Relaxed structures: I4/mmm Sr2TiO4(110) on I-42d CuInS2(101)

1 cell of Sr2TiO4(110) on 1 of CuInS2(101), with [1-10] along [010]; the film is strained by +0.1% and −1.5% in the plane and +0.7% along its normal. The learned potential PET-MAD placed the film on the substrate, for up to three pairs of terminations. DFT then relaxed up to 6 Å on each side of the interface, with the rest of the substrate held and the rest of the film rigid, and the same atoms of each slab alone.

The interface (10 Cu, 10 In, 28 O, 20 S, 14 Sr and 7 Ti atoms), relaxed in r2SCAN+rVV10:
89
Lattice="5.4971 0 0 2.7485 6.1944 0 0 0 57.6" pbc="T T F"
S 1.465 2.058 6.896
Cu 5.491 0.662 7.533
Cu 5.807 3.42 8.184
S 6.739 5.568 8.364
In 2.645 1.441 8.944
S 4.224 3.237 9.728
In 2.75 5.154 10.313
S 1.394 0.859 11.052
Cu 5.51 2.629 11.535
S 6.712 4.486 12.146
Cu 2.748 0.145 12.762
S 4.123 1.927 13.235
In 2.748 3.852 13.994
S 4.282 5.705 14.609
In 5.497 1.364 15.225
S 6.871 3.289 15.984
Cu 5.497 5.071 16.457
S 3.963 0.73 17.073
Cu 2.748 2.584 17.688
S 4.123 4.367 18.161
In 5.497 0.097 18.92
S 1.534 1.95 19.536
In 5.497 3.803 20.151
S 6.871 5.728 20.91
Cu 2.748 1.316 21.383
S 3.963 3.17 21.999
Cu 2.748 5.023 22.615
S 1.374 0.611 23.088
In 5.497 2.536 23.846
S 7.031 4.389 24.462
In 2.748 0.048 25.078
S 4.139 1.95 25.851
Cu 2.774 3.744 26.291
S 3.963 5.611 26.919
Cu 5.428 1.207 27.628
S 1.35 3.013 27.953
In 5.55 4.991 28.719
S 4.298 0.6 29.538
In 2.694 2.448 29.918
S 4.164 4.319 30.609
O 1.686 2.06 31.715
Sr 0.27 0.068 32.702
O 3.167 0.075 33.111
Sr 5.811 3.855 33.081
Ti 2.9 1.971 33.18
O 3.031 3.9 33.354
O 4.609 1.937 34.184
O 1.718 1.869 34.515
Sr 2.982 0.113 35.827
Ti 5.687 1.913 35.772
Sr 2.959 3.788 35.845
O 5.746 3.905 35.785
O 2.955 6.189 35.906
O 4.303 1.967 37.101
O 1.572 1.959 37.186
Sr 0.207 0.167 38.536
Ti 2.955 1.953 38.536
Sr 5.702 3.74 38.536
O 2.956 3.913 38.536
O 5.701 6.189 38.536
O 1.58 1.954 39.918
O 4.329 1.953 39.918
Sr 2.956 0.167 41.3
Ti 5.703 1.953 41.3
Sr 2.954 3.74 41.3
O 5.705 3.913 41.3
O 2.953 6.189 41.3
O 1.58 1.953 42.682
O 4.329 1.954 42.682
Sr 0.207 0.167 44.065
Ti 2.955 1.953 44.065
Sr 5.702 3.74 44.065
O 2.956 3.913 44.065
O 5.701 6.189 44.065
O 1.574 1.954 45.407
O 4.328 1.954 45.468
Sr 2.957 0.176 46.796
Sr 2.955 3.732 46.795
O 5.737 3.937 46.844
O 2.986 6.165 46.843
Ti 5.658 1.954 46.852
O 1.692 1.954 48.081
O 4.463 1.954 48.274
Sr 0.114 0.081 49.539
Sr 5.612 3.825 49.54
O 3.109 0.087 49.646
Ti 2.657 1.953 49.631
O 3.112 3.819 49.647
O 1.223 1.951 50.686

The strained slab of I4/mmm Sr2TiO4(110) alone (28 O, 14 Sr and 7 Ti atoms), relaxed in r2SCAN+rVV10:
49
Lattice="5.4971 0 0 2.7485 6.1944 0 0 0 32" pbc="T T F"
O 1.242 1.937 6.627
O 3.111 0.063 7.684
Ti 2.672 1.937 7.682
O 3.111 3.81 7.683
Sr 0.132 0.066 7.771
Sr 5.629 3.808 7.77
O 4.467 1.937 9.024
O 1.695 1.937 9.223
Sr 2.963 0.155 10.506
Ti 5.664 1.937 10.452
Sr 2.963 3.719 10.506
O 5.735 3.922 10.452
O 2.987 6.146 10.452
O 4.333 1.937 11.835
O 1.577 1.938 11.89
Sr 0.21 0.151 13.236
Ti 2.958 1.937 13.236
Sr 5.705 3.723 13.236
O 2.959 3.896 13.236
O 5.704 6.172 13.236
O 1.583 1.937 14.618
O 4.332 1.937 14.618
Sr 2.959 0.151 16
Ti 5.706 1.937 16
Sr 2.957 3.723 16
O 5.708 3.896 16
O 2.956 6.172 16
O 1.583 1.937 17.382
O 4.332 1.937 17.382
Sr 0.21 0.151 18.765
Ti 2.958 1.937 18.764
Sr 5.705 3.723 18.764
O 2.959 3.896 18.764
O 5.704 6.172 18.765
O 1.577 1.938 20.106
O 4.331 1.938 20.167
Sr 2.96 0.159 21.496
Sr 2.958 3.715 21.494
O 5.74 3.92 21.544
O 2.989 6.149 21.542
Ti 5.661 1.938 21.551
O 1.695 1.937 22.781
O 4.466 1.938 22.974
Sr 0.117 0.065 24.238
Sr 5.615 3.809 24.239
O 3.112 0.071 24.346
Ti 2.66 1.937 24.331
O 3.115 3.803 24.347
O 1.226 1.935 25.386

The interface (10 Cu, 10 In, 28 O, 20 S, 14 Sr and 7 Ti atoms), relaxed in r2SCAN+rVV10:
89
Lattice="5.4971 0 0 2.7485 6.1944 0 0 0 57.6" pbc="T T F"
S 6.85 5.666 7.018
S 4.359 3.288 8.219
In 3.139 1.217 8.302
In 2.766 5.019 8.883
S 1.265 0.827 9.8
Cu 5.394 2.672 10.158
S 6.734 4.461 10.802
Cu 2.767 0.115 11.404
S 4.109 1.922 11.914
In 2.748 3.852 12.662
S 4.282 5.705 13.278
In 5.497 1.364 13.894
S 6.871 3.289 14.652
Cu 5.497 5.071 15.125
S 3.963 0.73 15.741
Cu 2.748 2.584 16.357
S 4.123 4.367 16.829
In 5.497 0.097 17.588
S 1.534 1.95 18.204
In 5.497 3.803 18.82
S 6.871 5.728 19.579
Cu 2.748 1.316 20.051
S 3.963 3.17 20.667
Cu 2.748 5.023 21.283
S 1.374 0.611 21.756
In 5.497 2.536 22.515
S 7.031 4.389 23.13
In 2.748 0.048 23.746
S 4.123 1.972 24.505
Cu 2.748 3.755 24.978
S 3.963 5.609 25.593
Cu 5.493 1.259 26.212
S 6.845 3.065 26.651
In 5.491 4.989 27.456
S 4.305 0.613 28.075
In 2.746 2.459 28.602
S 4.029 4.468 29.435
Cu 5.379 0.065 30.021
S 1.347 1.822 30.467
Cu 5.502 3.581 30.776
O 7.172 5.722 31.698
Sr 2.894 3.73 32.721
O 5.461 3.746 32.804
Ti 5.841 5.693 32.947
Sr 5.648 1.293 33.067
O 2.902 1.353 33.244
O 4.113 5.558 34.136
O 6.937 5.464 34.383
Ti 2.957 5.527 35.643
Sr 2.934 1.186 35.736
O 5.629 1.348 35.659
Sr 5.648 3.774 35.717
O 2.932 3.603 35.757
O 4.314 5.584 37.007
O 7.054 5.572 37.071
Sr 5.676 1.165 38.424
O 2.931 1.338 38.424
O 5.676 3.614 38.424
Sr 2.93 3.787 38.424
Ti 5.677 5.573 38.424
O 4.303 5.573 39.806
O 7.052 5.573 39.806
Sr 2.928 1.165 41.188
O 5.679 1.338 41.188
O 2.927 3.614 41.188
Sr 5.679 3.787 41.188
Ti 2.929 5.573 41.188
O 4.303 5.573 42.57
O 7.052 5.573 42.57
Sr 5.676 1.165 43.953
O 2.931 1.338 43.953
O 5.676 3.614 43.952
Sr 2.93 3.787 43.952
Ti 5.677 5.573 43.952
O 7.058 5.572 45.294
O 4.304 5.572 45.355
Sr 2.927 1.156 46.684
O 5.646 1.361 46.73
O 2.896 3.59 46.732
Sr 5.677 3.795 46.682
Ti 2.974 5.572 46.739
O 6.94 5.573 47.969
O 4.169 5.572 48.162
Sr 5.769 1.251 49.426
Sr 3.02 3.701 49.427
O 2.774 1.245 49.534
O 5.52 3.707 49.535
Ti 5.975 5.573 49.519
O 7.409 5.575 50.574
